Relaxed structures: amorphous Si56Mg20Y16Ti8 oxynitride with 17% N

A learned potential made each cell by melting and quenching, and set its density. DFT then relaxed only the atoms.

A cell of the glass (Mg6N9O42Si18Ti3Y5), relaxed in r2SCAN:
83
Lattice="10.2307 0 0 0 10.2307 0 0 0 10.2307" pbc="T T T"
O 1.968 3.232 0.378
Si 7.414 0.957 0.457
Ti 1.583 7.085 0.493
Y 9.716 9.504 0.537
N 3.816 0.45 0.605
N 6.483 9.657 0.586
O 6.285 2.069 0.799
Mg 3.06 4.778 0.946
Si 2.45 9.839 0.999
Si 6.164 3.66 1.093
N 7.136 6.761 1.179
O 0.136 7.614 1.34
O 4.581 3.811 1.363
O 1.185 0.473 1.502
O 8.678 1.193 1.508
Y 10.125 3.08 1.611
Si 6.857 8.395 1.718
O 1.977 5.955 1.923
O 2.993 8.73 2.142
Y 3.593 2.057 2.161
O 9.407 5.184 2.283
Si 7.847 5.668 2.436
O 8.224 8.935 2.35
N 6.972 4.201 2.453
O 5.638 8.297 2.906
O 1.667 2.749 2.996
Mg 0.514 6.45 3.171
Si 4.162 8.92 3.27
O 4.378 0.308 3.62
Y 9.036 0.008 3.907
O 5.188 2.667 3.861
O 7.449 6.188 3.923
Ti 6.217 4.322 4.24
N 9.584 2.307 4.283
O 10.058 7.919 4.265
O 1.277 0.478 4.43
Si 1.043 2.07 4.364
O 6.94 0.576 4.556
Si 5.461 1.233 4.631
O 3.651 8.223 4.623
O 5.093 5.608 4.9
Mg 6.23 7.26 5.002
O 1.689 5.538 5.086
O 7.406 3.659 5.416
Mg 3.377 6.402 5.36
Mg 2.39 9.543 5.511
O 1.771 2.851 5.6
Si 8.908 3.072 5.639
Si 9.869 8.128 5.846
O 8.729 9.331 5.919
Si 1.289 4.347 6.1
N 5.11 1.25 6.233
O 9.891 4.234 6.198
O 1.052 8.57 6.48
O 9.331 6.913 6.797
O 5.811 8.203 6.789
Y 7.067 0.166 7.016
O 8.714 2.05 6.971
O 3.038 10.059 7.274
O 3.583 6.771 7.395
Si 4.101 1.008 7.528
N 1.983 4.455 7.667
Si 4.981 7.522 8.023
Mg 1.311 9.52 8.141
O 3.289 2.159 8.339
O 0.633 1.192 8.366
Si 2.421 5.933 8.371
Si 9.646 7.072 8.397
Si 9.333 1.851 8.528
O 5.335 0.535 8.599
Ti 1.703 2.874 8.847
O 5.977 6.483 8.754
O 9.56 8.653 8.778
N 0.976 6.632 8.913
N 8.147 0.858 9.173
O 8.544 6.171 9.164
O 4.524 8.476 9.263
O 9.85 3.109 9.44
O 3.212 5.981 9.771
Si 7.091 6.026 9.824
Si 4.995 9.886 9.944
O 6.774 4.443 10.047
O 1.819 8.944 10.027

A cell of the glass (Mg6N8O41Si17Ti2Y6), relaxed in r2SCAN:
80
Lattice="10.1335 0 0 0 10.1335 0 0 0 10.1335" pbc="T T T"
Y 9.058 0.495 0.002
O 7.505 8.752 0.156
O 3.119 10.027 0.173
O 4.758 8.029 0.411
O 7.035 1.429 0.451
Mg 9.93 3.75 0.703
N 3.284 4.807 0.812
Mg 4.726 6.132 0.791
O 1.692 7.831 0.882
O 8.478 5.136 0.971
O 0.829 0.136 1.182
Si 2.129 9.278 1.343
O 1.594 2.765 1.4
Y 10.088 6.79 1.465
Si 7.314 2.023 1.938
O 6.323 6.24 1.899
O 8.949 2.019 1.976
Si 2.282 4.159 1.956
O 6.707 3.515 2.11
Y 6.408 8.447 2.101
Si 7.403 5.031 2.189
O 0.853 4.962 2.392
Mg 0.556 1.351 2.721
O 8.45 8.373 2.732
O 2.892 9.305 2.79
O 6.655 0.871 2.945
N 3.08 4.112 3.523
N 8.153 5.201 3.721
O 3.658 6.937 3.668
O 0.332 7.329 3.735
O 10.087 10.026 4.025
O 4.477 1.633 4.11
O 1.825 1.856 4.126
Si 9.387 8.555 4.094
O 5.468 5.055 4.225
Si 3.549 8.56 4.16
N 5.264 9.038 4.211
Si 5.696 0.573 4.286
Si 3.909 5.44 4.275
Si 3.215 2.62 4.392
Y 0.174 5.352 4.509
Si 6.95 4.848 4.869
O 7.146 3.306 5.304
O 6.602 0.817 5.626
N 8.646 8.296 5.617
N 2.646 8.892 5.555
Y 1.12 0.557 5.799
O 3.36 5.497 5.798
Mg 6.644 7.843 5.863
O 3.322 2.967 5.983
O 6.927 5.837 6.146
Si 7.378 2.084 6.337
O 9.035 1.833 6.409
N 0.904 4.312 6.557
Si 2.624 4.301 6.665
Si 2.085 8.288 7.06
O 1.547 6.765 7.157
Si 9.266 8.517 7.19
N 0.653 9.19 7.446
Ti 10.084 2.849 7.6
O 1.46 1.848 7.676
O 6.808 2.456 7.77
O 6.388 7.663 7.923
O 9.002 4.419 8.043
Ti 0.324 5.716 8.101
O 9.086 7.084 8.07
O 8.167 9.597 8.052
O 3.017 4.491 8.208
O 3.3 8.452 8.197
Y 7.169 5.511 8.28
Si 6.86 8.903 8.81
O 5.472 9.881 8.907
Mg 5.725 1.778 9.169
O 5.362 4.894 9.38
Si 4.113 9.016 9.444
O 9.928 2.315 9.46
O 3.977 2.505 9.539
Si 3.901 4.132 9.536
Mg 2.091 1.752 9.712
O 0.605 5.431 9.808

A cell of the glass (Mg6N8O40Si17Ti3Y4), relaxed in r2SCAN:
78
Lattice="10.0009 0 0 0 10.0009 0 0 0 10.0009" pbc="T T T"
O 8.766 4.041 0.458
O 6.347 4.573 0.478
Y 0.89 3.574 0.639
O 0.901 5.819 0.592
Si 0.638 0.513 0.699
Si 4.797 8.52 0.7
N 6.026 7.275 0.77
O 1.897 1.525 0.861
O 8.989 7.614 0.948
Si 5.235 5.699 1
O 9.354 1.417 1.151
O 4.99 0.023 1.298
Si 7.543 4.061 1.516
O 3.468 8.063 1.513
Mg 5.436 1.827 1.603
O 0.892 9.356 1.774
Mg 2.529 6.341 1.864
N 7.147 2.55 2.042
N 4.393 5.238 2.344
Y 2.969 0.207 2.362
Si 8.335 1.481 2.437
O 3.91 2.409 2.612
O 1.96 4.29 2.745
O 7.678 5.188 2.655
O 7.7 0.03 2.808
Mg 9.764 8.029 2.836
Si 3.574 3.96 3.072
O 1.502 7.058 3.449
O 9.213 1.908 3.761
Si 7.814 5.167 4.305
O 2.473 9.593 4.338
Mg 1.175 5.209 4.441
O 6.024 8.774 4.442
Si 7.457 9.532 4.369
O 9.313 5.763 4.52
O 8.681 8.48 4.537
O 3.732 4.04 4.735
O 4.057 7.121 4.736
Ti 2.44 7.923 4.79
N 7.498 3.669 5.009
Si 8.367 2.266 5.149
N 6.733 6.185 5.154
Si 5.598 7.398 5.223
N 7.318 0.88 5.475
Mg 5.65 4.337 5.585
O 1.492 3.939 6.003
O 1.217 6.882 6.04
O 5.064 2.487 6.138
Ti 3.161 2.919 6.322
O 9.466 2.301 6.386
Y 8.942 7.048 6.364
O 2.234 1.418 6.619
Si 6.136 1.394 6.692
O 5.394 7.766 6.823
O 9.801 9.382 6.823
Si 0.266 3.596 7.031
O 9.262 4.867 7.1
N 2.737 8.682 7.111
O 5.108 0.257 7.206
Ti 1.292 0.043 7.405
Si 1.993 7.171 7.461
O 5.599 4.903 7.608
O 3.114 6.053 7.562
Si 4.44 8.851 7.561
O 7.092 1.953 7.907
O 3.425 3.567 8.016
Mg 8.449 0.411 8.257
Si 4.134 5.014 8.266
Y 7.588 4.314 8.441
O 0.636 3.211 8.541
O 0.841 7.333 8.591
N 8.306 6.526 8.891
O 0.409 0.226 9.116
O 4.38 8.653 9.138
O 7.452 9.139 9.298
O 4.102 5.521 9.796
Si 9.811 6.698 9.761
Si 7.54 7.687 9.947

A cell of the glass (Mg7N9O41Si18Ti2Y5), relaxed in r2SCAN:
82
Lattice="10.1896 0 0 0 10.1896 0 0 0 10.1896" pbc="T T T"
O 2.642 5.118 0.182
N 7.309 6.587 0.213
Si 2.8 0.985 0.524
N 0.997 0.795 0.627
O 3.097 2.601 0.608
Y 7.944 4.139 0.759
O 0.258 7.571 0.77
Mg 7.403 0.486 1.097
O 8.728 2.035 1.071
Mg 0.867 5.683 1.437
O 5.906 8.772 1.38
Si 6.43 7.101 1.536
Si 9.918 1.144 1.754
N 3.392 0.042 1.89
Y 3.92 4.426 2.04
O 6.368 3.327 2.142
O 5.353 6.066 2.052
O 9.01 9.989 2.181
Si 4.968 9.718 2.373
O 5.99 0.838 2.527
O 9.227 4.632 2.463
Mg 9.56 8.116 2.543
O 2.524 6.15 2.562
O 7.577 7.351 2.747
O 2.181 3.518 3.124
O 0.208 1.615 3.215
Si 6.204 2.336 3.402
O 1.662 8.535 3.511
Si 2.817 9.719 3.483
O 0.258 6.457 3.569
Si 1.876 6.879 3.831
N 4.384 9.043 3.833
Si 9.511 5.1 3.973
O 4.799 2.887 4.106
Ti 1.488 2.645 4.421
Si 7.655 7.265 4.415
O 2.438 0.695 4.526
Y 9.064 0.448 4.647
O 8.759 8.439 4.623
N 7.274 1.971 4.663
O 8.248 5.78 4.754
O 0.073 4.021 4.941
O 6.182 7.396 5.083
O 2.364 6.517 5.274
Si 5.219 8.709 5.298
O 6.393 9.839 5.399
Si 4.427 3.016 5.752
O 0.337 1.427 5.9
Si 6.495 1.175 5.961
N 2.738 3.066 5.96
O 5.224 4.357 6.302
Mg 2.343 5.094 6.532
O 4.296 8.826 6.622
N 5.053 1.699 6.664
Y 2.394 0.87 6.86
Mg 9.913 3.021 6.918
O 7.738 0.843 7.092
O 0.897 4.567 7.761
Si 5.412 4.917 7.828
O 6.432 6.19 7.853
O 3.823 5.476 8.017
O 8.614 3.952 8.202
O 0.8 1.966 8.441
N 9.213 6.689 8.4
O 7.215 8.604 8.373
O 0.886 9.508 8.378
Si 7.621 0.011 8.481
Si 9.739 5.038 8.569
O 1.841 6.941 8.668
Mg 4.992 2.004 8.828
Si 7.546 6.95 8.8
Y 4.754 9.017 8.762
O 5.659 3.834 8.993
Si 0.387 0.62 9.231
N 3.434 0.569 9.163
Ti 0.393 7.819 9.194
Si 3.159 6.235 9.333
O 8.968 0.168 9.36
O 6.426 0.599 9.423
Mg 1.638 3.512 9.593
O 4.139 7.355 9.857
O 10.149 4.67 10.144

A cell of the glass (Mg6N8O40Si17Ti3Y4), relaxed in r2SCAN:
78
Lattice="10.0009 0 0 0 10.0009 0 0 0 10.0009" pbc="T T T"
O 0.151 8.721 0.116
N 9.284 4.608 0.343
Y 7.151 4.338 0.718
N 3.752 1.163 0.94
O 6.531 6.388 0.999
N 5.336 8.844 1.224
O 2.472 8.716 1.303
N 4.325 4.135 1.446
O 6.128 2.175 1.459
Si 0.888 8.961 1.535
O 8.06 0.745 1.644
Ti 0.599 4.808 1.743
Si 3.863 9.519 1.671
Si 4.506 2.502 1.782
Si 5.863 7.437 2.068
O 0.745 0.455 2.196
O 0.939 3.085 2.269
O 2.191 5.617 2.327
Si 7.33 1.819 2.641
O 0.027 8.06 2.589
Si 3.731 5.227 2.661
O 4.615 6.601 2.73
O 7.797 3.348 2.839
Si 0.814 1.747 3.133
Mg 8.218 9.321 3.051
O 9.499 5.493 3.25
O 6.952 7.786 3.283
O 3.748 9.674 3.329
O 4.526 2.142 3.378
O 7.123 0.914 3.971
Si 3.684 1.031 4.176
O 2.131 1.589 4.159
O 3.815 4.571 4.183
Ti 9.575 7.083 4.202
O 9.703 1.945 4.305
Mg 8.88 3.898 4.508
O 9.153 8.957 4.883
Mg 6.55 7.5 5.242
O 0.749 4.208 5.402
O 0.959 6.851 5.372
Mg 1.266 2.428 5.75
Si 4.244 4.945 5.704
O 5.074 6.336 5.653
O 8.338 6.525 5.69
O 4.001 0.938 5.752
Y 8.317 0.86 5.87
O 7.831 3.129 6.19
Si 1.291 5.448 6.29
Mg 0.846 8.792 6.319
O 5.223 3.839 6.45
N 5.597 8.744 6.617
O 0.612 0.883 6.711
N 2.927 5.334 6.735
O 2.67 8.434 6.844
Si 4.992 0.263 6.89
O 6.255 1.365 7.008
Ti 4.113 7.465 6.988
Si 6.495 3.061 7.134
Si 8.756 6.517 7.321
N 0.159 5.576 7.619
O 9.331 8.118 7.635
O 7.499 6.154 8.194
Si 0.386 1.375 8.3
O 0.431 3.006 8.268
O 4.369 0.37 8.44
N 8.886 0.679 8.613
O 4.509 6.789 8.65
O 3.478 2.768 8.679
O 6.571 3.259 8.751
Si 0.286 4.512 8.987
Si 9.017 9.038 9.004
O 1.716 0.833 9.093
Y 3.644 4.817 9.135
Mg 6.297 7.262 9.226
Si 3.264 1.322 9.272
O 7.541 8.686 9.519
Y 6.627 0.605 9.84
O 1.651 4.863 9.833

A cell of the glass (Mg6N8O41Si17Ti2Y6), relaxed in r2SCAN:
80
Lattice="10.1335 0 0 0 10.1335 0 0 0 10.1335" pbc="T T T"
Ti 0.164 0.926 0.147
Si 7.361 2.668 0.187
O 7.429 4.268 0.253
O 8.147 7.246 0.736
O 2.98 8.042 0.77
Mg 10.039 7.534 1.076
N 9.757 9.708 1.167
O 3.673 2.157 1.326
O 6.83 2.016 1.591
Mg 7.261 5.649 1.562
O 0.785 5.806 1.601
O 5.254 5.738 1.806
Si 2.548 8.146 2.304
O 2.499 4.143 2.848
O 0.929 8.337 2.781
Si 9.818 9.531 2.829
Si 1.712 5.545 2.941
Ti 3.659 2.769 3.048
Si 6.411 1.782 3.127
N 2.996 6.702 3.077
O 3.231 9.41 3.065
O 5.522 0.419 3.235
Si 4.677 6.323 3.232
O 7.703 6.208 3.401
N 5.552 7.856 3.406
O 8.438 8.76 3.457
O 9.322 3.442 3.639
N 5.493 3.066 3.737
Si 4.7 9.301 3.811
N 0.049 0.61 3.921
Si 7.221 7.658 3.889
O 7.699 1.383 4.037
O 2.893 1.837 4.334
Si 9.251 2.02 4.293
O 0.808 5.654 4.284
Mg 8.522 4.921 4.604
O 4.839 5.395 4.591
Y 1.951 0.01 5.236
Si 5.577 3.984 5.236
O 4.233 9.342 5.367
O 7.164 7.984 5.485
Y 8.365 9.89 5.638
O 7.018 4.476 5.806
O 9.176 1.948 5.939
Si 0.776 5.415 5.909
Mg 2.9 2.743 6.145
O 9.353 5.621 6.233
O 1.381 3.976 6.318
O 0.121 9.029 6.384
N 4.804 3.146 6.492
O 1.721 6.559 6.602
O 1.867 1.28 6.854
Y 5.464 8.344 6.996
O 6.935 10.076 7.25
Y 0.203 2.576 7.639
Y 7.743 5.232 7.937
Si 0.035 8.923 7.984
Si 2.215 6.849 8.095
O 3.694 7.509 8.105
Si 5.088 3.091 8.16
O 10.01 0.307 8.538
O 9.618 4.426 8.62
O 5.448 4.594 8.627
O 8.953 8.02 8.551
O 1.364 8.197 8.628
O 4.831 9.899 8.603
Si 6.325 0.395 8.711
N 6.445 7.11 8.749
O 3.651 2.617 8.852
N 6.362 2.101 8.967
O 2.282 5.673 9.172
Mg 3.175 9.204 9.348
Si 7.587 8.038 9.544
Y 4.604 6.156 9.795
O 7.167 9.614 9.801
O 2.178 0.554 10.025
Si 2.795 2.055 10.105
O 8.866 2.072 10.085
O 1.33 2.794 10.107
Mg 0.776 4.668 10.053
